Relaxed structures from a DFT study of the gas-phase reaction MoOCl4 + HOSiH2OSiH2OH → Mo(OSiH2OSiH2OH)(OH)Cl4; second reactant: a molecular model of a pair of neighbouring silanols, surface modeled: silica

They can include metastable forms and fragments. Learned potentials proposed many of the starting structures.

A free molecule (4 Cl, 6 H, 1 Mo, 4 O and 2 Si atoms, singlet), relaxed in ωB97X-D3(BJ):
17
pbc="F F F"
Mo -1.74 1.114 0.253
Cl -1.513 2.987 1.561
Cl -3.761 0.558 1.024
Cl -2.577 2.508 -1.353
Cl 0.479 1.836 -0.576
O -1.505 -0.186 -0.942
H -0.723 -0.548 -1.487
O -0.776 0.236 1.529
Si 0.719 -0.442 1.816
H 1.702 0.638 2.004
H 0.541 -1.285 3.013
O 1.094 -1.405 0.559
Si 1.713 -1.534 -0.945
H 3.041 -0.887 -1.007
H 1.733 -2.963 -1.304
O 0.707 -0.795 -2.056
H 0.865 0.169 -2.091
